Relaxed structures from a DFT study of Zn on Ga's site at the intrinsic stacking fault on (111) in GaP (F-43m)

They can include metastable forms, forms that only their symmetry keeps from distorting, and reference structures, such as a clean host or a free molecule. Many lattices were held, and may come from another functional. Learned potentials proposed many of the starting structures, and made any amorphous part.

A periodic cell with the fault and a point defect at one site (95 Ga, 96 P and 1 Zn atoms, charge -1), relaxed in r2SCAN:
192
Lattice="11.5961 -6.695 0 0 13.3901 0 0 0 25.2799" pbc="T T T"
P 9.667 -3.351 2.345
P 5.8 -3.349 2.345
P 7.732 -0.003 2.345
P 5.798 3.344 2.344
P 9.665 3.346 2.345
P 0.003 6.693 2.345
P 3.866 6.693 2.345
P 7.733 6.692 2.345
P 1.935 10.042 2.344
P 3.871 -0.005 2.352
P 1.934 3.35 2.352
P 11.594 6.69 2.352
Ga 7.733 -4.466 3.13
Ga 1.935 -1.115 3.133
Ga 5.8 -1.118 3.136
Ga 9.666 -1.119 3.13
Ga 0.005 2.228 3.133
Ga 3.865 2.228 3.133
Ga 7.732 2.229 3.13
Ga 1.935 5.577 3.136
Ga 5.799 5.576 3.13
Ga 9.665 5.577 3.136
Ga 0.002 8.925 3.13
Ga 3.867 8.925 3.13
P 5.8 -1.12 5.507
P 9.664 -1.119 5.503
P 0 2.229 5.506
P 3.866 2.23 5.505
P 7.73 2.229 5.503
P 1.933 5.579 5.507
P 5.798 5.576 5.503
P 9.661 5.575 5.507
P 0 8.925 5.503
P 3.865 8.925 5.503
P 7.731 8.924 5.503
P 1.933 12.271 5.505
Ga 7.732 -2.235 6.294
Ga 1.933 1.113 6.292
Ga 5.798 1.113 6.292
Ga 9.664 1.114 6.291
Ga 0.001 4.461 6.293
Ga 3.865 4.461 6.292
Ga 7.729 4.46 6.294
Ga 1.933 7.81 6.294
Ga 5.798 7.808 6.291
Ga 9.664 7.808 6.293
Ga 0 11.156 6.293
Ga 3.866 11.156 6.292
P 7.73 -2.233 8.662
P 11.594 -2.233 8.661
P 1.931 1.115 8.66
P 5.797 1.115 8.661
P 9.662 1.115 8.659
P 3.864 4.462 8.661
P 7.728 4.462 8.662
P 11.595 4.462 8.661
P 1.931 7.811 8.661
P 5.796 7.81 8.659
P 9.662 7.81 8.661
P 3.864 11.157 8.661
Ga 9.662 -3.349 9.458
Ga 3.864 -0.001 9.456
Ga 7.73 -0.001 9.456
Ga 11.594 -0.001 9.456
Ga 1.931 3.346 9.457
Ga 5.796 3.346 9.458
Ga 9.662 3.346 9.456
Ga 3.864 6.694 9.456
Ga 7.729 6.694 9.456
Ga 11.595 6.694 9.457
Ga 1.931 10.042 9.458
Ga 5.797 10.041 9.456
P 11.595 -6.694 11.833
P 9.662 -3.347 11.835
P 3.863 0.001 11.833
P 7.728 0.001 11.833
P 11.593 0 11.833
P 1.931 3.347 11.833
P 5.796 3.348 11.834
P 9.662 3.348 11.833
P 3.864 6.695 11.833
P 7.729 6.696 11.833
P 1.931 10.044 11.834
P 5.795 10.043 11.833
Ga 9.662 -5.579 12.635
Ga 3.863 -2.23 12.635
Ga 7.727 -2.231 12.632
Ga 11.595 -2.231 12.635
Ga 1.93 1.116 12.637
Ga 5.795 1.116 12.635
Ga 9.661 1.116 12.635
Ga 3.862 4.464 12.635
Ga 7.729 4.465 12.632
Ga 11.594 4.465 12.635
Ga 1.93 7.81 12.632
Ga 5.796 7.811 12.635
P 9.665 -5.577 15.009
P 3.863 -2.228 15.008
P 7.727 -2.228 15.005
P 1.932 1.118 15.01
P 5.795 1.118 15.008
P 9.662 1.118 15.009
P 0 4.464 15.009
P 3.864 4.464 15.009
P 7.733 4.467 15.005
P 1.932 7.81 15.005
P 5.797 7.813 15.009
P 0 11.162 15.008
Ga 5.795 -3.344 15.805
Ga 9.659 -3.343 15.802
Ga 0.001 0.003 15.815
Ga 3.863 0.003 15.815
Ga 7.728 0.004 15.805
Ga 1.932 3.348 15.815
Ga 5.801 3.352 15.802
Ga 9.665 3.351 15.805
Ga -0.001 6.695 15.805
Ga 3.865 6.695 15.805
Ga 7.732 6.699 15.805
Ga 1.932 10.041 15.802
P 5.795 -3.343 18.166
P 9.661 -3.343 18.158
P 0.008 0.007 18.173
P 3.859 0.007 18.173
P 7.728 0.005 18.166
P 1.933 3.342 18.173
P 5.802 3.351 18.158
P 9.668 3.352 18.166
P 0.001 6.693 18.166
P 3.866 6.693 18.166
P 7.735 6.699 18.166
P 1.934 10.042 18.158
Ga 7.731 -4.456 18.956
Ga 11.587 -4.455 18.986
Ga 5.791 -1.108 18.96
Ga 9.66 -1.115 18.956
Ga 3.876 2.24 18.986
Ga 7.733 2.239 18.955
Ga 1.934 5.572 18.96
Ga 5.804 5.58 18.956
Ga 9.673 5.587 18.961
Ga 0.005 8.926 18.955
Ga 3.863 8.926 18.955
Ga 1.933 12.266 18.986
P 7.728 -4.46 21.32
P 1.935 -1.099 21.326
P 5.791 -1.109 21.323
P 9.661 -1.111 21.32
P 0.015 2.225 21.325
P 3.854 2.225 21.325
P 7.739 2.235 21.32
P 1.935 5.569 21.323
P 5.805 5.584 21.32
P 9.676 5.586 21.324
P 0.002 8.922 21.319
P 3.868 8.922 21.319
Ga 9.684 -5.555 22.089
Ga 11.588 -2.258 22.089
Ga 7.724 -2.225 22.097
Zn 1.935 1.118 22.105
Ga 5.783 1.14 22.089
Ga 9.666 1.117 22.099
Ga 3.878 4.437 22.089
Ga 7.742 4.47 22.097
Ga 1.935 7.802 22.097
Ga 5.801 7.812 22.099
Ga 0.031 11.164 22.089
Ga 3.839 11.164 22.088
P 9.674 -5.582 24.467
P 3.867 -2.225 24.466
P 7.734 -2.232 24.469
P 1.936 1.115 24.457
P 5.794 1.113 24.466
P 9.667 1.115 24.471
P 0.008 4.457 24.467
P 3.863 4.457 24.466
P 7.734 4.463 24.469
P 1.936 7.81 24.469
P 5.801 7.81 24.471
P 0.005 11.165 24.467
Ga 9.671 -3.351 25.25
Ga 5.795 -3.344 25.25
Ga 5.797 3.344 25.249
Ga 3.868 6.686 25.25
Ga 1.936 10.047 25.249
Ga 0.03 0.015 25.256
Ga 3.841 0.015 25.256
Ga 7.727 0.003 25.25
Ga 1.936 3.315 25.256
Ga 9.673 3.351 25.25
Ga 0.003 6.686 25.25
Ga 7.741 6.698 25.25

A periodic cell with the fault and a point defect at one site (95 Ga, 96 P and 1 Zn atoms, charge -1), relaxed in r2SCAN:
192
Lattice="11.5961 -6.695 0 0 13.3901 0 0 0 25.2799" pbc="T T T"
P 9.669 -3.352 2.343
P 5.797 -3.347 2.347
P 0 0.001 2.335
P 3.858 -0.002 2.343
P 7.731 0 2.348
P 1.927 3.343 2.343
P 5.799 3.348 2.346
P 9.665 3.355 2.343
P 0 6.694 2.346
P 3.866 6.696 2.348
P 7.737 6.693 2.343
P 1.93 10.051 2.343
Ga 7.735 -4.465 3.125
Ga 1.906 -1.1 3.133
Ga 5.791 -1.112 3.127
Ga 9.664 -1.123 3.127
Ga 0 2.202 3.132
Ga 3.861 2.23 3.125
Ga 7.738 2.236 3.126
Ga 1.933 5.572 3.126
Ga 5.805 5.583 3.127
Ga 9.689 5.595 3.132
Ga 0 8.932 3.125
Ga 3.858 8.932 3.127
P 7.732 -4.463 5.5
P 1.937 -1.118 5.508
P 5.797 -1.116 5.501
P 9.664 -1.115 5.501
P 0 2.239 5.508
P 3.864 2.232 5.5
P 7.73 2.233 5.501
P 1.932 5.58 5.501
P 5.798 5.579 5.502
P 9.658 5.577 5.508
P 0 8.929 5.5
P 3.866 8.928 5.501
Ga 9.666 -5.58 6.288
Ga 3.865 -2.231 6.292
Ga 7.731 -2.231 6.286
Ga 1.93 1.115 6.288
Ga 5.797 1.117 6.286
Ga 9.664 1.117 6.286
Ga 0 4.465 6.292
Ga 3.865 4.463 6.286
Ga 7.73 4.464 6.292
Ga 1.932 7.813 6.286
Ga 5.799 7.812 6.286
Ga 0 11.162 6.288
P 9.662 -5.578 8.659
P 3.867 -2.232 8.662
P 7.731 -2.231 8.658
P 1.933 1.117 8.659
P 5.797 1.117 8.657
P 9.663 1.117 8.657
P 0 4.467 8.662
P 3.865 4.464 8.657
P 7.728 4.463 8.662
P 1.932 7.812 8.657
P 5.798 7.812 8.658
P -0.001 11.159 8.659
Ga 5.799 -3.347 9.454
Ga 9.663 -3.346 9.452
Ga 0 0.001 9.452
Ga 3.865 0.001 9.452
Ga 7.73 0.001 9.451
Ga 1.932 3.349 9.452
Ga 5.796 3.348 9.453
Ga 9.663 3.348 9.452
Ga 0 6.698 9.453
Ga 3.865 6.696 9.451
Ga 7.731 6.696 9.452
Ga 1.932 10.044 9.452
P 5.798 -3.347 11.833
P 9.663 -3.347 11.832
P 0 0.001 11.832
P 3.865 0.001 11.832
P 7.73 0.001 11.831
P 1.933 3.349 11.832
P 5.797 3.348 11.833
P 9.663 3.348 11.832
P 0 6.697 11.833
P 3.865 6.696 11.831
P 7.73 6.696 11.832
P 1.932 10.043 11.832
Ga 9.663 -5.578 12.631
Ga 3.864 -2.231 12.629
Ga 7.731 -2.231 12.631
Ga 1.932 1.117 12.631
Ga 5.798 1.116 12.631
Ga 9.662 1.117 12.631
Ga -0.001 4.464 12.629
Ga 3.864 4.465 12.631
Ga 7.73 4.464 12.629
Ga 1.933 7.812 12.631
Ga 5.798 7.811 12.631
Ga -0.001 11.16 12.631
P 9.664 -5.579 15.008
P 3.864 -2.23 15.006
P 7.731 -2.231 15.008
P 1.932 1.116 15.007
P 5.798 1.116 15.008
P 9.663 1.117 15.008
P 0 4.463 15.005
P 3.865 4.464 15.008
P 7.732 4.465 15.005
P 1.933 7.812 15.008
P 5.798 7.811 15.008
P 0 11.16 15.007
Ga 5.797 -3.346 15.801
Ga 9.664 -3.347 15.803
Ga 0 0.001 15.806
Ga 3.865 0.001 15.804
Ga 7.731 0.001 15.804
Ga 1.932 3.348 15.803
Ga 5.8 3.349 15.801
Ga 9.664 3.349 15.803
Ga 0 6.694 15.8
Ga 3.866 6.696 15.804
Ga 7.732 6.696 15.803
Ga 1.933 10.044 15.804
P 5.795 -3.345 18.163
P 9.664 -3.349 18.166
P 0 0.001 18.169
P 3.863 0.001 18.166
P 7.731 0 18.167
P 1.932 3.346 18.166
P 5.802 3.35 18.162
P 9.665 3.35 18.166
P 0 6.692 18.162
P 3.866 6.696 18.166
P 7.733 6.696 18.166
P 1.931 10.045 18.166
Ga 7.728 -4.461 18.956
Ga 1.931 -1.114 18.97
Ga 5.796 -1.114 18.96
Ga 9.664 -1.117 18.959
Ga 0 2.231 18.97
Ga 3.869 2.234 18.956
Ga 7.733 2.233 18.96
Ga 1.933 5.577 18.959
Ga 5.8 5.581 18.959
Ga 9.665 5.581 18.97
Ga 0 8.923 18.956
Ga 3.863 8.929 18.96
P 7.728 -4.461 21.314
P 1.925 -1.111 21.329
P 5.794 -1.113 21.322
P 9.664 -1.12 21.322
P 0.001 2.224 21.329
P 3.869 2.234 21.314
P 7.735 2.234 21.322
P 1.934 5.575 21.321
P 5.802 5.582 21.322
P 9.671 5.583 21.329
P 0 8.923 21.314
P 3.862 8.929 21.322
Ga 9.654 -5.573 22.142
Ga 3.857 -2.226 22.117
Ga 7.726 -2.233 22.112
Ga 1.943 1.122 22.141
Ga 5.8 1.121 22.112
Ga 9.668 1.113 22.112
Ga 0.001 4.454 22.117
Ga 3.871 4.462 22.112
Ga 7.74 4.468 22.117
Ga 1.929 7.808 22.112
Ga 5.797 7.816 22.112
Ga 0 11.147 22.142
P 9.677 -5.586 24.482
P 3.856 -2.226 24.48
P 7.726 -2.227 24.476
P 1.92 1.109 24.481
P 5.804 1.119 24.476
P 9.663 1.109 24.476
P 0 4.452 24.48
P 3.871 4.468 24.476
P 7.741 4.47 24.48
P 1.933 7.805 24.476
P 5.792 7.813 24.476
P 0 11.175 24.481
Ga 9.652 -3.374 25.245
Ga 3.848 0.023 25.245
Ga 1.944 3.322 25.245
Ga 9.692 3.351 25.245
Ga 7.749 6.718 25.245
Ga 1.904 10.047 25.245
Ga 5.789 -3.342 25.254
Zn 0.002 0.001 25.264
Ga 7.731 0.001 25.256
Ga 5.808 3.353 25.254
Ga 0 6.684 25.253
Ga 3.865 6.696 25.256
